Relaxed point defects in SiCuAgSe3 (Cc)

Each is one defect in a periodic cell, named by the atoms that it adds and removes. Nearby atoms may have rearranged, and its site needn't be the most stable one. Unless it was free, the lattice is the bulk crystal's, which may come from another functional.

One interstitial H atom (Ag8Cu8HSe24Si8, charge +1), loosely relaxed in r2SCAN+rVV10:
49
Lattice="-5.6901 6.0371 6.5917 -5.6901 -6.0371 6.5917 8.0328 6.0371 6.1999" pbc="T T T"
Ag -1.217 2.992 3.254
Si -1.004 -0.99 3.37
Se 1.39 3.13 3.78
Se -2.318 0.813 4.192
Cu 4.572 4.882 6.165
H -4.28 2.718 6.349
Ag 1.074 3.09 6.377
Cu -2.255 5.025 6.386
Ag -2.312 -2.977 6.512
Si -2.125 0.888 6.551
Si -5.587 -4.994 6.707
Se 3.656 2.868 6.974
Se 0.022 0.862 7.183
Se -3.08 2.94 7.209
Se 6.803 5.346 7.211
Se -3.46 -0.822 7.442
Se -0.015 5.233 7.356
Cu 3.468 7.03 9.396
Cu 0.054 1.06 9.556
Ag 3.403 2.974 9.594
Cu -3.383 7.117 9.644
Cu -6.808 1.092 9.735
Si 0.129 5.05 9.745
Ag 0.079 8.992 9.768
Si -3.275 -0.993 9.854
Ag -3.513 3.009 9.892
Se -0.893 3.115 10.246
Se 2.696 9.121 10.229
Se 2.304 5.189 10.32
Se -1.09 -0.848 10.401
Se 2.285 0.807 10.515
Se -7.717 3.136 10.492
Se -7.946 -0.808 10.614
Se -4.539 5.246 10.565
Se -1.158 6.842 10.61
Se -4.579 0.801 10.697
Ag 1.395 9.232 12.456
Cu 2.314 5.006 12.681
Ag -1.188 3.033 12.869
Cu -4.562 4.953 12.933
Si -1.005 6.987 13.014
Si -4.417 0.995 13.097
Se 1.42 2.961 13.433
Se -2.237 0.797 13.634
Se 1.192 6.911 13.57
Se -5.42 2.902 13.71
Se -9.107 0.854 13.875
Se -2.282 5.194 13.862
Si -2.088 5.072 16.252

One interstitial H atom (Ag8Cu8HSe24Si8, charge -1), loosely relaxed in r2SCAN+rVV10:
49
Lattice="-5.6901 6.0371 6.5917 -5.6901 -6.0371 6.5917 8.0328 6.0371 6.1999" pbc="T T T"
H -0.023 1.14 2.544
Si -1.072 -1.056 3.341
Se 1.362 3.112 3.773
Se -2.292 0.846 4.158
Cu 4.568 4.951 6.147
Ag 1.055 3.063 6.393
Cu -2.347 4.947 6.421
Ag -2.382 -2.972 6.519
Si -2.185 0.985 6.543
Se 3.673 2.899 6.901
Se -0.013 0.822 7.117
Se -3.215 2.881 7.146
Se 6.802 5.168 7.169
Se -0.056 5.225 7.336
Se -3.469 -0.804 7.433
Si -5.63 -4.927 7.651
Cu 3.507 7.089 9.426
Cu 0.162 1.062 9.467
Ag 3.267 2.856 9.512
Ag -7.029 -2.836 9.657
Cu -6.893 1.071 9.744
Si 0.164 5.034 9.731
Cu -3.281 7.053 9.722
Ag -0.004 9.078 9.719
Si -3.311 -1.006 9.842
Ag -3.457 2.918 9.776
Se 2.589 9.157 10.11
Se -0.849 3.102 10.21
Se 2.346 5.178 10.284
Se -1.137 -0.774 10.378
Se 2.254 0.748 10.525
Se -7.828 3.106 10.515
Se -4.553 5.12 10.515
Se -1.082 6.856 10.597
Se -8.082 -0.774 10.656
Se -4.631 0.782 10.682
Cu 2.346 5.018 12.672
Ag 2.23 9.094 12.695
Ag -1.31 3.016 12.813
Cu -4.56 4.945 12.871
Si -0.993 7.012 12.982
Si -4.456 0.979 13.078
Se 1.316 2.955 13.229
Se -2.281 0.793 13.646
Se 1.181 6.893 13.578
Se -5.455 2.893 13.654
Se -2.28 5.21 13.769
Se -9.093 0.851 13.917
Si -2.223 5.143 16.193
